Relaxed crystal structures

Sc6Ir2B (P4/mmm), relaxed in r2SCAN:
{"group": "P4/mmm", "cell": {"a": 4.399, "c": 9.436}, "sites": [["Sc", "2e", 0, 0.5, 0.5], ["Sc", "4i", 0, 0.5, 0.1599], ["Ir", "2g", 0, 0, 0.3302], ["B", "1c", 0.5, 0.5, 0]]}

Sc6Ir2B (P-62m), relaxed in r2SCAN:
{"group": "P-62m", "cell": {"a": 7.147, "c": 3.781}, "sites": [["Sc", "3f", 0.2396, 0, 0], ["Sc", "3g", 0.5879, 0, 0.5], ["Ir", "2c", "1/3", "2/3", 0], ["B", "1b", 0, 0, 0.5]]}

Sc6Ir2B (Fm-3m), relaxed in r2SCAN:
{"group": "Fm-3m", "cell": {"a": 8.778}, "sites": [["Sc", "24e", 0.2513, 0, 0], ["Ir", "8c", 0.25, 0.25, 0.25], ["B", "4a", 0, 0, 0]]}

Sc6Ir2B (P21/c), no spin, relaxed in r2SCAN:
{"group": "P2_1/n", "cell": {"a": 6.129, "b": 6.889, "c": 8.484, "beta": 92.84}, "sites": [["B", "2b", 0.5, 0, 0], ["Ir", "4e", 0.9646, 0.1085, 0.2567], ["Sc", "4e", 0.1266, 0.461, 0.2446], ["Sc", "4e", 0.6637, 0.3106, 0.0581], ["Sc", "4e", 0.6724, 0.3334, 0.4418]]}

Sc6Ir2B (P4/mmm), relaxed in r2SCAN:
{"group": "P4/mmm", "cell": {"a": 3.319, "c": 15.624}, "sites": [["B", "1a", 0, 0, 0], ["Sc", "1c", 0.5, 0.5, 0], ["Sc", "2g", 0, 0, 0.1537], ["Ir", "2h", 0.5, 0.5, 0.2538], ["Sc", "2g", 0, 0, 0.3511], ["Sc", "1d", 0.5, 0.5, 0.5]]}

Sc6Ir2B (Immm), relaxed in r2SCAN:
{"group": "Immm", "cell": {"a": 8.461, "b": 8.8, "c": 8.984}, "sites": [["Sc", "8n", 0.2829, 0.1732, 0], ["Sc", "8m", 0.3133, 0, 0.319], ["Sc", "8l", 0, 0.181, 0.2564], ["B", "4j", 0.5, 0, 0.097], ["Ir", "4g", 0, 0.3329, 0], ["Ir", "2a", 0, 0, 0], ["Ir", "2c", 0.5, 0.5, 0]]}

Sc6Ir2B (Immm), relaxed in r2SCAN:
{"group": "Immm", "cell": {"a": 8.687, "b": 8.976, "c": 8.687}, "sites": [["Sc", "8n", 0.2941, 0.1827, 0], ["Sc", "8m", 0.2696, 0, 0.3332], ["Sc", "8l", 0, 0.2067, 0.2115], ["Ir", "4j", 0.5, 0, 0.1517], ["B", "4g", 0, 0.4077, 0], ["Ir", "2a", 0, 0, 0], ["Ir", "2c", 0.5, 0.5, 0]]}

Sc6Ir2B (C2/m), relaxed in r2SCAN:
{"group": "C2/m", "cell": {"a": 11.239, "b": 3.689, "c": 8.56, "beta": 95.33}, "sites": [["Sc", "4i", 0.4198, 0, 0.2491], ["Sc", "4i", 0.1373, 0, 0.0589], ["Sc", "4i", 0.1402, 0, 0.4424], ["Ir", "4i", 0.7437, 0, 0.2673], ["B", "2b", 0, 0.5, 0]]}

Sc6Ir2B (P4/mmm), relaxed in r2SCAN:
{"group": "P4/mmm", "cell": {"a": 8.754, "c": 8.794}, "sites": [["Ir", "1a", 0, 0, 0], ["Ir", "2g", 0, 0, 0.3302], ["Ir", "1d", 0.5, 0.5, 0.5], ["Ir", "2h", 0.5, 0.5, 0.164], ["Ir", "2e", 0, 0.5, 0.5], ["Sc", "8s", 0.2742, 0, 0.1726], ["Sc", "8t", 0.2369, 0.5, 0.3183], ["Sc", "4k", 0.1832, 0.1832, 0.5], ["Sc", "4j", 0.3175, 0.3175, 0], ["B", "4n", 0.096, 0.5, 0]]}

Sc6Ir2B (P42/mmc), relaxed in r2SCAN:
{"group": "P4_2/mmc", "cell": {"a": 8.806, "c": 8.716}, "sites": [["Ir", "2c", 0, 0.5, 0], ["Ir", "4i", 0, 0.5, 0.3339], ["Ir", "2b", 0.5, 0.5, 0], ["B", "4j", 0.0961, 0, 0], ["Sc", "8o", 0, 0.2303, 0.1736], ["Sc", "8p", 0.5, 0.2626, 0.3201], ["Sc", "8q", 0.3162, 0.1818, 0]]}

Sc6Ir2B (P21/c), relaxed in r2SCAN:
{"group": "P2_1/c", "cell": {"a": 33.214, "b": 6.4, "c": 6.423, "beta": 94.18}, "sites": [["Sc", "4e", 0.0008, 0.1825, 0.1829], ["Sc", "4e", 0.0864, 0.6696, 0.6951], ["Sc", "4e", 0.0914, 0.1808, 0.8454], ["Sc", "4e", 0.1421, 0.5247, 0.0416], ["Sc", "4e", 0.1933, 0.1817, 0.8832], ["Sc", "4e", 0.199, 0.676, 0.7436], ["Sc", "4e", 0.2787, 0.1785, 0.2599], ["Sc", "4e", 0.2945, 0.7001, 0.3901], ["Sc", "4e", 0.3531, 0.1031, 0.5771], ["Sc", "4e", 0.3961, 0.695, 0.4301], ["Sc", "4e", 0.428, 0.1257, 0.2882], ["Sc", "4e", 0.4924, 0.7465, 0.4718], ["Ir", "4e", 0.0454, 0.5017, 0.0126], ["Ir", "4e", 0.2425, 0.5038, 0.0746], ["Ir", "4e", 0.3476, 0.522, 0.6851], ["Ir", "4e", 0.449, 0.5028, 0.1872], ["B", "4e", 0.143, 0.0989, 0.1473], ["B", "4e", 0.1431, 0.5969, 0.4442]]}
